Relaxed crystal structures

InSCl (P21/m), relaxed in r2SCAN+rVV10:
{"group": "P2_1/m", "cell": {"a": 6.438, "b": 3.843, "c": 5.952, "beta": 91.93}, "sites": [["In", "2e", 0.2196, 0.25, 0.0379], ["S", "2e", 0.9226, 0.25, 0.7416], ["Cl", "2e", 0.5838, 0.25, 0.2287]]}

In2ZrS4Cl2 (C2/m), relaxed in r2SCAN+rVV10:
{"group": "C2/m", "cell": {"a": 19.322, "b": 3.743, "c": 5.945, "beta": 90.07}, "sites": [["Zr", "2a", 0, 0, 0], ["In", "4i", 0.1551, 0.5, 0.0282], ["S", "4i", 0.1093, 0, 0.2631], ["S", "4i", 0.0533, 0.5, 0.7556], ["Cl", "4i", 0.2785, 0.5, 0.2283]]}

InSb2S4Cl (P21/m), relaxed in r2SCAN+rVV10:
{"group": "P2_1/m", "cell": {"a": 17.697, "b": 3.822, "c": 5.904, "beta": 95.6}, "sites": [["In", "2e", 0.4195, 0.75, 1.005], ["Sb", "2e", 0.9586, 0.25, 0.723], ["Sb", "2e", 0.2166, 0.25, 1.0232], ["S", "2e", 0.2917, 0.75, 0.2179], ["S", "2e", 0.9276, 0.25, 0.1149], ["S", "2e", 0.5272, 0.75, 0.7481], ["S", "2e", 0.1421, 0.25, 0.3786], ["Cl", "2e", 0.3419, 0.25, 0.738]]}

Ca2InS2Br3 (C2/m), relaxed in r2SCAN:
{"group": "C2/m", "cell": {"a": 35.129, "b": 4.139, "c": 7.044, "beta": 103.03}, "sites": [["In", "4i", 0.0219, 0, 0.24], ["Ca", "4i", 0.0974, 0.5, 0.1034], ["Ca", "4i", 0.1993, 0, 0.0359], ["S", "4i", 0.0481, 0, 0.9265], ["S", "4i", 0.0513, 0.5, 0.4031], ["Br", "4i", 0.2499, 0.5, 0.2395], ["Br", "4i", 0.1477, 0, 0.3081], ["Br", "4i", 0.149, 0.5, 0.8313]]}

Ca2InS2Cl3 (C2/m), relaxed in r2SCAN:
{"group": "C2/m", "cell": {"a": 34.317, "b": 4.077, "c": 6.814, "beta": 104.17}, "sites": [["In", "4i", 0.0238, 0, 0.2481], ["Ca", "4i", 0.1009, 0.5, 0.1075], ["Ca", "4i", 0.2008, 0, 0.0405], ["S", "4i", 0.0487, 0, 0.9216], ["S", "4i", 0.0552, 0.5, 0.4206], ["Cl", "4i", 0.25, 0.5, 0.2249], ["Cl", "4i", 0.1492, 0, 0.2943], ["Cl", "4i", 0.1524, 0.5, 0.8533]]}

Ca2InS2I3 (C2/m), relaxed in r2SCAN:
{"group": "C2/m", "cell": {"a": 36.32, "b": 4.257, "c": 7.756, "beta": 102.31}, "sites": [["In", "4i", 0.0195, 0, 0.2196], ["Ca", "4i", 0.0926, 0.5, 0.099], ["Ca", "4i", 0.1972, 0, 0.0319], ["S", "4i", 0.0474, 0, 0.9402], ["S", "4i", 0.0458, 0.5, 0.3631], ["I", "4i", 0.2506, 0.5, 0.246], ["I", "4i", 0.146, 0, 0.3144], ["I", "4i", 0.1438, 0.5, 0.8175]]}

Mg2InS2Br3 (C2/m), relaxed in r2SCAN:
{"group": "C2/m", "cell": {"a": 31.973, "b": 3.908, "c": 7.066, "beta": 100.09}, "sites": [["In", "4i", 0.0182, 0, 0.2374], ["Mg", "4i", 0.0997, 0.5, 0.1138], ["Mg", "4i", 0.2, 0, 0.0356], ["S", "4i", 0.0552, 0, 0.9404], ["S", "4i", 0.0534, 0.5, 0.4005], ["Br", "4i", 0.2485, 0.5, 0.2246], ["Br", "4i", 0.1485, 0, 0.2981], ["Br", "4i", 0.1516, 0.5, 0.8509]]}

Ca2InS2I3 (C2/m), relaxed in r2SCAN+rVV10:
{"group": "C2/m", "cell": {"a": 13.806, "b": 4.371, "c": 18.46, "beta": 100.44}, "sites": [["In", "4i", 0.1325, 0, 0.0055], ["Ca", "4i", 0.101, 0.5, 0.1775], ["Ca", "4i", 0.2009, 0, 0.3931], ["S", "4i", 0.0052, 0, 0.0999], ["S", "4i", 0.2069, 0.5, 0.0592], ["I", "4i", 0.356, 0.5, 0.4501], ["I", "4i", 0.2597, 0, 0.2382], ["I", "4i", 0.0452, 0.5, 0.335]]}

Ca2InS2Br3 (C2/m), relaxed in r2SCAN:
{"group": "C2/m", "cell": {"a": 14.867, "b": 3.936, "c": 17.175, "beta": 106.48}, "sites": [["In", "4i", 0.3619, 0, 0.0254], ["Ca", "4i", 0.3272, 0.5, 0.1986], ["Ca", "4i", 0.274, 0, 0.3987], ["S", "4i", 0.2234, 0, 0.0865], ["S", "4i", 0.4529, 0.5, 0.0993], ["Br", "4i", 0.3684, 0.5, 0.5143], ["Br", "4i", 0.4196, 0, 0.3141], ["Br", "4i", 0.181, 0.5, 0.2828]]}

Ca2InS2Br3 (C2/m), relaxed in r2SCAN+rVV10:
{"group": "C2/m", "cell": {"a": 34.899, "b": 4.117, "c": 6.749, "beta": 103.38}, "sites": [["In", "4i", 0.0227, 0, 0.2498], ["Ca", "4i", 0.0977, 0.5, 0.106], ["Ca", "4i", 0.1997, 0, 0.0406], ["S", "4i", 0.0481, 0, 0.9212], ["S", "4i", 0.0525, 0.5, 0.4213], ["Br", "4i", 0.2509, 0.5, 0.2514], ["Br", "4i", 0.1482, 0, 0.3223], ["Br", "4i", 0.1493, 0.5, 0.8251]]}
